Relaxed structures from a DFT study of CH3CH2CH adsorbed on Rh(111)

They can include metastable forms and reference structures, such as a clean host or a free molecule. Learned potentials proposed many of the starting structures, and made any amorphous part.

A slab (C3H6Rh64), relaxed in rev-vdW-DF2 with the first 32 atoms held:
73
Lattice="10.7803 0 0 -5.3901 9.336 0 0 0 25" pbc="T T F"
Rh 0 1.556 6
Rh 2.695 1.556 6
Rh 5.39 1.556 6
Rh 8.085 1.556 6
Rh -1.347 3.89 6
Rh 1.347 3.89 6
Rh 4.043 3.89 6
Rh 6.738 3.89 6
Rh -2.695 6.224 6
Rh 0 6.224 6
Rh 2.695 6.224 6
Rh 5.39 6.224 6
Rh -4.043 8.558 6
Rh -1.348 8.558 6
Rh 1.348 8.558 6
Rh 4.043 8.558 6
Rh 1.347 0.778 8.2
Rh 4.043 0.778 8.2
Rh 6.738 0.778 8.2
Rh 9.433 0.778 8.2
Rh 0 3.112 8.2
Rh 2.695 3.112 8.2
Rh 5.39 3.112 8.2
Rh 8.085 3.112 8.2
Rh -1.347 5.446 8.2
Rh 1.347 5.446 8.2
Rh 4.043 5.446 8.2
Rh 6.738 5.446 8.2
Rh -2.695 7.78 8.2
Rh 0 7.78 8.2
Rh 2.695 7.78 8.2
Rh 5.39 7.78 8.2
Rh 5.384 0.002 10.361
Rh 8.086 0 10.361
Rh 1.344 2.335 10.367
Rh 4.036 2.342 10.366
Rh 6.733 2.341 10.363
Rh 9.429 2.337 10.367
Rh -0.005 4.672 10.364
Rh 2.696 4.674 10.373
Rh 5.394 4.674 10.374
Rh 8.073 4.674 10.362
Rh -1.357 7.009 10.364
Rh 1.347 7.001 10.369
Rh 4.046 7.007 10.371
Rh 6.729 7.004 10.36
Rh -2.696 9.329 10.371
Rh 5.385 9.328 10.365
Rh -0.001 1.558 12.535
Rh 2.684 1.559 12.533
Rh 5.384 1.561 12.526
Rh 8.08 1.563 12.529
Rh -1.354 3.898 12.535
Rh 1.327 3.887 12.533
Rh 6.747 3.851 12.531
Rh -0.01 6.227 12.537
Rh -1.319 8.58 12.529
Rh 1.34 8.565 12.528
Rh 3.998 8.6 12.53
Rh 4.04 3.868 12.561
Rh -2.66 6.21 12.61
Rh 2.664 6.245 12.564
Rh 5.381 6.228 12.626
Rh -4.047 8.599 12.62
H 3.993 5.432 13.572
C -4.016 7.014 13.817
C -3.996 7.026 15.312
H 6.093 4.978 15.62
H -2.915 5.155 15.62
H -3.16 7.671 15.639
H 5.854 7.51 15.661
C 6.923 5.628 15.934
H 6.915 5.701 17.031

A slab (C3H6Rh64), relaxed in rev-vdW-DF2 with the first 32 atoms held:
73
Lattice="10.7803 0 0 -5.3901 9.336 0 0 0 25" pbc="T T F"
Rh 0 1.556 6
Rh 2.695 1.556 6
Rh 5.39 1.556 6
Rh 8.085 1.556 6
Rh -1.347 3.89 6
Rh 1.347 3.89 6
Rh 4.043 3.89 6
Rh 6.738 3.89 6
Rh -2.695 6.224 6
Rh 0 6.224 6
Rh 2.695 6.224 6
Rh 5.39 6.224 6
Rh -4.043 8.558 6
Rh -1.348 8.558 6
Rh 1.348 8.558 6
Rh 4.043 8.558 6
Rh 1.347 0.778 8.2
Rh 4.043 0.778 8.2
Rh 6.738 0.778 8.2
Rh 9.433 0.778 8.2
Rh 0 3.112 8.2
Rh 2.695 3.112 8.2
Rh 5.39 3.112 8.2
Rh 8.085 3.112 8.2
Rh -1.347 5.446 8.2
Rh 1.347 5.446 8.2
Rh 4.043 5.446 8.2
Rh 6.738 5.446 8.2
Rh -2.695 7.78 8.2
Rh 0 7.78 8.2
Rh 2.695 7.78 8.2
Rh 5.39 7.78 8.2
Rh 2.689 0.007 10.365
Rh 5.387 0.005 10.362
Rh 8.086 0.007 10.367
Rh -1.347 2.341 10.372
Rh 1.334 2.33 10.364
Rh 4.034 2.341 10.367
Rh 6.738 2.34 10.365
Rh -0.016 4.666 10.369
Rh 2.672 4.661 10.403
Rh 5.384 4.675 10.37
Rh 8.076 4.675 10.353
Rh -1.348 7.003 10.365
Rh 1.344 7.001 10.368
Rh 4.04 7.004 10.367
Rh 6.734 7.005 10.37
Rh 5.387 9.334 10.355
Rh 2.732 1.541 12.535
Rh 8.047 1.547 12.534
Rh 5.39 1.565 12.529
Rh 4.059 3.901 12.533
Rh 6.759 3.896 12.531
Rh -2.688 6.221 12.53
Rh 2.706 6.245 12.531
Rh 5.396 6.237 12.536
Rh -0.006 6.277 12.533
Rh -4.051 8.581 12.53
Rh -1.353 8.564 12.527
Rh 1.353 8.563 12.531
Rh 4.051 8.587 12.529
Rh 0.011 1.57 12.62
Rh -1.349 3.905 12.639
Rh 1.375 3.909 12.6
C -0.106 3.065 13.983
H 0.951 3.686 14.254
H 9.28 2.239 15.372
C -0.538 2.775 15.409
H 0.66 0.981 15.712
H -0.726 3.738 15.92
C 0.5 1.959 16.189
H 1.469 2.482 16.223
H 0.16 1.797 17.221

A slab (C3H6Rh64), relaxed in rev-vdW-DF2 with the first 32 atoms held:
73
Lattice="10.7803 0 0 -5.3901 9.336 0 0 0 25" pbc="T T F"
Rh 0 1.556 6
Rh 2.695 1.556 6
Rh 5.39 1.556 6
Rh 8.085 1.556 6
Rh -1.347 3.89 6
Rh 1.347 3.89 6
Rh 4.043 3.89 6
Rh 6.738 3.89 6
Rh -2.695 6.224 6
Rh 0 6.224 6
Rh 2.695 6.224 6
Rh 5.39 6.224 6
Rh -4.043 8.558 6
Rh -1.348 8.558 6
Rh 1.348 8.558 6
Rh 4.043 8.558 6
Rh 1.347 0.778 8.2
Rh 4.043 0.778 8.2
Rh 6.738 0.778 8.2
Rh 9.433 0.778 8.2
Rh 0 3.112 8.2
Rh 2.695 3.112 8.2
Rh 5.39 3.112 8.2
Rh 8.085 3.112 8.2
Rh -1.347 5.446 8.2
Rh 1.347 5.446 8.2
Rh 4.043 5.446 8.2
Rh 6.738 5.446 8.2
Rh -2.695 7.78 8.2
Rh 0 7.78 8.2
Rh 2.695 7.78 8.2
Rh 5.39 7.78 8.2
Rh 2.685 0.006 10.369
Rh 5.386 0.004 10.366
Rh 8.092 0.006 10.369
Rh 10.771 0.006 10.369
Rh 1.337 2.339 10.369
Rh 4.034 2.334 10.371
Rh 6.74 2.341 10.366
Rh 9.431 2.335 10.357
Rh -0.001 4.659 10.368
Rh 2.687 4.668 10.364
Rh 5.388 4.669 10.363
Rh 8.08 4.662 10.366
Rh -4.047 7.009 10.371
Rh -1.353 7.003 10.366
Rh 1.34 7.007 10.364
Rh 4.038 7.009 10.363
Rh 5.387 1.556 12.535
Rh 1.371 3.926 12.532
Rh 4.033 3.897 12.529
Rh 6.692 3.917 12.529
Rh -2.697 6.227 12.535
Rh -0.012 6.227 12.535
Rh 2.684 6.231 12.526
Rh 5.379 6.23 12.529
Rh 4.023 8.52 12.531
Rh -1.343 8.555 12.534
Rh 1.339 8.567 12.535
Rh -0.003 1.557 12.63
Rh 2.709 1.572 12.56
Rh 8.044 1.551 12.621
Rh -1.364 3.931 12.613
Rh -4.049 8.537 12.56
H 1.356 0.772 13.581
C 9.407 2.355 13.824
C 9.381 2.374 15.319
H 0.746 2.596 15.648
H 8.442 2.861 15.639
H -0.147 4.136 15.616
H 9.331 1.327 15.671
C -0.192 3.087 15.944
H -0.268 3.065 17.041

A slab (C3H6Rh64), relaxed in rev-vdW-DF2 with the first 32 atoms held:
73
Lattice="10.7803 0 0 -5.3901 9.336 0 0 0 25" pbc="T T F"
Rh 0 1.556 6
Rh 2.695 1.556 6
Rh 5.39 1.556 6
Rh 8.085 1.556 6
Rh -1.347 3.89 6
Rh 1.347 3.89 6
Rh 4.043 3.89 6
Rh 6.738 3.89 6
Rh -2.695 6.224 6
Rh 0 6.224 6
Rh 2.695 6.224 6
Rh 5.39 6.224 6
Rh -4.043 8.558 6
Rh -1.348 8.558 6
Rh 1.348 8.558 6
Rh 4.043 8.558 6
Rh 1.347 0.778 8.2
Rh 4.043 0.778 8.2
Rh 6.738 0.778 8.2
Rh 9.433 0.778 8.2
Rh 0 3.112 8.2
Rh 2.695 3.112 8.2
Rh 5.39 3.112 8.2
Rh 8.085 3.112 8.2
Rh -1.347 5.446 8.2
Rh 1.347 5.446 8.2
Rh 4.043 5.446 8.2
Rh 6.738 5.446 8.2
Rh -2.695 7.78 8.2
Rh 0 7.78 8.2
Rh 2.695 7.78 8.2
Rh 5.39 7.78 8.2
Rh 2.699 0.009 10.364
Rh 5.385 0.007 10.359
Rh 8.073 0.007 10.363
Rh 10.775 0.002 10.367
Rh 1.348 2.334 10.362
Rh 4.04 2.329 10.371
Rh 6.735 2.328 10.374
Rh 9.424 2.335 10.362
Rh -0.004 4.672 10.361
Rh 2.695 4.669 10.369
Rh 5.386 4.665 10.373
Rh 8.075 4.67 10.366
Rh -1.341 7.006 10.37
Rh 1.337 7.008 10.366
Rh 4.037 7.005 10.364
Rh 6.735 7.004 10.367
Rh -0.01 1.558 12.529
Rh 2.636 1.574 12.531
Rh 8.123 1.568 12.531
Rh -1.355 3.892 12.526
Rh 1.337 3.894 12.529
Rh -2.703 6.232 12.533
Rh -0.005 6.189 12.529
Rh 2.687 6.232 12.537
Rh 5.382 6.244 12.533
Rh -4.046 8.557 12.534
Rh 4.031 8.561 12.536
Rh 5.382 1.562 12.626
Rh 4.009 3.907 12.564
Rh 6.755 3.904 12.561
Rh -1.387 8.539 12.612
Rh 1.375 8.537 12.619
H 5.379 3.163 13.571
C -0.008 9.307 13.818
C -0.014 9.285 15.313
H 3.216 0.035 15.615
H 4.014 1.626 15.618
H 0.087 8.234 15.64
H 6.281 0.478 15.664
C 4.119 0.578 15.932
H 4.182 0.544 17.029

A slab (C3H6Rh64), relaxed in rev-vdW-DF2 with the first 32 atoms held:
73
Lattice="10.7803 0 0 -5.3901 9.336 0 0 0 25" pbc="T T F"
Rh 0 1.556 6
Rh 2.695 1.556 6
Rh 5.39 1.556 6
Rh 8.085 1.556 6
Rh -1.347 3.89 6
Rh 1.347 3.89 6
Rh 4.043 3.89 6
Rh 6.738 3.89 6
Rh -2.695 6.224 6
Rh 0 6.224 6
Rh 2.695 6.224 6
Rh 5.39 6.224 6
Rh -4.043 8.558 6
Rh -1.348 8.558 6
Rh 1.348 8.558 6
Rh 4.043 8.558 6
Rh 1.347 0.778 8.2
Rh 4.043 0.778 8.2
Rh 6.738 0.778 8.2
Rh 9.433 0.778 8.2
Rh 0 3.112 8.2
Rh 2.695 3.112 8.2
Rh 5.39 3.112 8.2
Rh 8.085 3.112 8.2
Rh -1.347 5.446 8.2
Rh 1.347 5.446 8.2
Rh 4.043 5.446 8.2
Rh 6.738 5.446 8.2
Rh -2.695 7.78 8.2
Rh 0 7.78 8.2
Rh 2.695 7.78 8.2
Rh 5.39 7.78 8.2
Rh 2.685 0.007 10.37
Rh 5.386 0.005 10.366
Rh 8.092 0.007 10.369
Rh 10.771 0.008 10.369
Rh 1.337 2.34 10.37
Rh 4.034 2.335 10.371
Rh 6.74 2.342 10.367
Rh 9.431 2.336 10.357
Rh -0.001 4.66 10.368
Rh 2.687 4.669 10.364
Rh 5.388 4.67 10.362
Rh 8.079 4.664 10.365
Rh -4.047 7.01 10.371
Rh -1.353 7.005 10.366
Rh 1.34 7.008 10.364
Rh 4.038 7.01 10.363
Rh 5.387 1.557 12.535
Rh 1.371 3.927 12.532
Rh 4.033 3.898 12.529
Rh 6.692 3.918 12.529
Rh -2.697 6.228 12.535
Rh -0.012 6.228 12.535
Rh 2.684 6.232 12.527
Rh 5.379 6.231 12.529
Rh 4.023 8.521 12.531
Rh -1.343 8.556 12.534
Rh 1.34 8.569 12.535
Rh -0.004 1.559 12.63
Rh 2.709 1.573 12.56
Rh 8.044 1.553 12.622
Rh -1.365 3.933 12.612
Rh -4.049 8.539 12.56
H 1.359 0.773 13.585
C 9.406 2.358 13.824
C 9.382 2.383 15.319
H 0.735 2.714 15.633
H 8.421 2.826 15.64
H -0.236 4.206 15.61
H 9.383 1.336 15.676
C -0.225 3.156 15.937
H -0.291 3.13 17.033
